Relaxed surfaces of CsTi9B12Sb6 (P-31m)

Miller indices refer to the conventional cell with roughly a = 5.3 Å, c = 17.8 Å. A slab's termination, or an adsorbate's site, needn't be the most stable one. Unless it was free, the lattice is the bulk crystal's, which may come from another functional.

A (10-12) slab (36 B, 3 Cs, 18 Sb and 27 Ti atoms), relaxed in r2SCAN+rVV10 with the first 51 atoms held:
84
Lattice="5.3739 0 0 0 19.837 0 0 0 32.391" pbc="T T F"
B 0.896 11.883 12.705
B 4.478 11.866 12.696
B 1.791 15.417 12.826
B 3.583 15.434 12.835
Sb 4.471 19.499 13.252
Ti 0 9.808 13.359
Cs 0 3.367 13.45
Ti 2.687 13.286 13.45
Ti 0 16.763 13.541
Sb 0.903 7.072 13.649
B 1.791 11.138 14.066
B 3.583 11.155 14.075
B 0.896 14.706 14.205
B 4.478 14.689 14.196
Sb 1.784 18.783 14.601
Ti 2.687 9.08 14.729
Ti 0 12.558 14.82
Ti 2.687 16.037 14.912
Sb 3.569 6.339 15.029
B 0.896 10.427 15.445
B 4.478 10.41 15.436
B 1.791 13.961 15.566
B 3.583 13.978 15.575
Sb 4.492 18.049 15.981
Ti 0 8.351 16.098
Ti 2.687 11.83 16.19
Ti 0 15.307 16.281
Sb 0.903 5.605 16.41
B 1.791 9.682 16.806
B 3.583 9.699 16.815
B 0.896 13.25 16.945
B 4.478 13.233 16.936
Sb 1.784 17.316 17.362
Ti 2.687 7.625 17.469
Cs 2.687 1.184 17.56
Ti 0 11.102 17.56
Ti 2.687 14.58 17.651
Sb 3.589 4.888 17.759
B 0.896 8.971 18.184
B 4.478 8.954 18.176
B 1.791 12.505 18.306
B 3.583 12.522 18.315
Sb 4.471 16.599 18.711
Ti 0 6.897 18.839
Ti 2.687 10.374 18.93
Ti 0 13.853 19.022
Sb 0.882 4.155 19.139
B 1.791 8.226 19.546
B 3.583 8.243 19.555
B 0.896 11.794 19.685
B 4.478 11.777 19.676
Sb 0.999 10.454 7.933
Cs 3.555 6.235 8.874
Sb 3.651 9.727 9.03
Ti 2.655 12.31 9.337
B 0.871 13.428 10.093
B 4.483 13.401 10.063
Ti 5.369 11.412 10.549
Sb 0.992 8.694 10.552
Ti 2.684 14.779 10.802
B 1.789 12.635 11.378
B 3.58 12.66 11.381
B 4.504 16.142 11.544
B 0.882 16.184 11.553
Ti 2.697 10.553 11.973
Ti 5.373 14.048 12.113
Sb 3.63 7.854 12.21
Ti 2.728 17.381 12.176
Ti 2.647 6.283 20.219
Sb 1.752 15.857 20.179
Ti 0 9.615 20.276
Ti 2.676 13.115 20.385
B 0.868 7.526 20.834
B 4.493 7.483 20.828
B 1.796 11.013 20.998
B 3.582 11.039 21
Ti 2.689 8.902 21.583
Ti 0.01 12.274 21.815
Sb 4.389 15.044 21.784
B 0.887 10.288 22.319
B 4.497 10.265 22.286
Ti 2.71 11.41 23.031
Sb 1.763 14.118 23.22
Sb 4.396 13.341 24.323

A (2-1-13) slab (60 B, 5 Cs, 30 Sb and 45 Ti atoms), relaxed in r2SCAN+rVV10 with the first 56 atoms held:
140
Lattice="9.3079 0 0 4.6539 19.2833 0 0 0 27.7791" pbc="T T F"
B 4.654 14.827 11.736
B 7.757 14.827 11.736
B 10.859 14.827 11.736
Sb 4.654 10.645 11.768
Sb 7.745 10.636 11.786
Sb 10.871 10.636 11.786
Ti 6.205 13.085 11.92
Ti 9.308 13.084 11.919
Ti 12.41 13.085 11.92
Cs 4.654 6.834 12.001
Ti 3.103 0.582 12.082
Ti 6.205 0.582 12.082
Ti 9.308 0.584 12.083
Sb 1.563 3.031 12.215
Sb 4.654 3.022 12.234
Sb 7.745 3.031 12.215
B 6.205 18.123 12.266
B 9.308 18.123 12.266
B 12.411 18.123 12.266
B 4.654 17.732 13.072
B 7.757 17.732 13.072
B 10.859 17.732 13.072
Ti 6.205 15.914 13.221
Ti 9.308 15.914 13.221
Ti 12.41 15.914 13.221
B 4.654 14.096 13.371
B 7.757 14.096 13.371
B 10.859 14.096 13.371
Sb 3.091 9.513 14.227
Sb 6.217 9.513 14.227
Sb 9.308 9.522 14.209
B 6.205 13.704 14.177
B 9.308 13.704 14.177
B 12.411 13.704 14.177
Cs 9.308 5.71 14.442
Ti 4.654 11.961 14.36
Ti 7.757 11.962 14.361
Ti 10.859 11.962 14.361
Ti 6.205 18.742 14.523
Ti 9.308 18.744 14.524
Ti 12.41 18.742 14.523
Sb 3.091 1.908 14.656
Sb 6.217 1.908 14.656
Sb 9.308 1.899 14.675
B 4.654 17 14.707
B 7.757 17 14.707
B 10.859 17 14.707
B 6.205 16.608 15.513
B 9.308 16.608 15.513
B 12.411 16.608 15.513
Ti 4.654 14.79 15.662
Ti 7.757 14.79 15.662
Ti 10.859 14.79 15.662
B 6.205 12.973 15.812
B 9.308 12.973 15.812
B 12.411 12.973 15.812
B 3.102 0.438 8.31
B 6.205 0.438 8.31
B 9.308 0.439 8.308
Ti 6.205 18.083 8.434
Ti 9.308 18.082 8.434
Ti 12.411 18.083 8.434
B 4.654 16.383 8.649
B 7.757 16.385 8.649
B 10.859 16.385 8.649
Sb 3.103 11.911 9.026
Sb 6.204 11.911 9.026
Sb 9.308 11.945 9.017
Cs 9.308 8.084 9.099
B 6.206 15.909 9.244
B 9.308 15.912 9.249
B 12.41 15.909 9.244
Ti 1.552 1.563 9.465
Ti 4.654 1.563 9.464
Ti 7.756 1.563 9.465
Sb 3.091 4.017 9.516
Sb 6.216 4.017 9.516
Sb 9.308 4.014 9.504
Ti 4.654 14.205 9.562
Ti 7.75 14.207 9.566
Ti 10.865 14.207 9.566
B 4.654 19.152 9.9
B 7.756 19.152 9.901
B 10.859 19.152 9.901
B 6.205 18.803 10.677
B 9.308 18.804 10.678
B 12.411 18.803 10.677
B 6.204 15.203 10.944
B 9.308 15.2 10.942
B 12.412 15.203 10.944
Ti 4.654 17.009 10.862
Ti 7.757 17.008 10.862
Ti 10.859 17.008 10.862
B 4.654 12.578 16.615
B 7.752 12.586 16.616
B 10.863 12.586 16.616
Ti 3.105 10.817 16.747
Ti 6.203 10.817 16.747
Ti 9.308 10.796 16.77
Sb 4.654 8.279 16.969
Ti 4.654 17.621 16.974
Ti 7.753 17.616 16.966
Ti 10.862 17.616 16.966
Sb 7.748 8.275 17.146
Sb 10.868 8.275 17.146
B 6.204 15.892 17.099
B 9.308 15.895 17.097
B 12.411 15.892 17.099
Sb 1.558 0.711 17.318
Sb 4.654 0.681 17.341
Sb 7.75 0.711 17.318
Cs 4.654 4.529 17.512
B 4.654 15.48 17.858
B 7.756 15.485 17.856
B 10.859 15.485 17.856
Ti 6.203 13.7 18.07
Ti 9.308 13.709 18.067
Ti 12.413 13.7 18.07
B 4.654 11.894 18.298
B 7.743 11.927 18.27
B 10.872 11.927 18.27
B 3.117 11.396 18.922
B 6.191 11.396 18.922
B 9.308 11.474 18.886
Ti 4.654 9.83 19.22
Ti 7.807 10.034 19.424
Ti 10.809 10.034 19.424
B 4.654 14.775 19.392
B 7.76 14.786 19.389
B 10.855 14.786 19.389
Ti 6.206 16.301 19.373
Ti 9.308 16.313 19.371
Ti 12.41 16.301 19.373
Sb 2.468 7.482 19.839
Sb 6.839 7.482 19.839
Sb 4.654 18.595 20.012
Sb 7.75 18.65 19.961
Sb 10.866 18.65 19.961
Cs 9.308 3.213 20.062
Sb 9.308 8.283 21.206
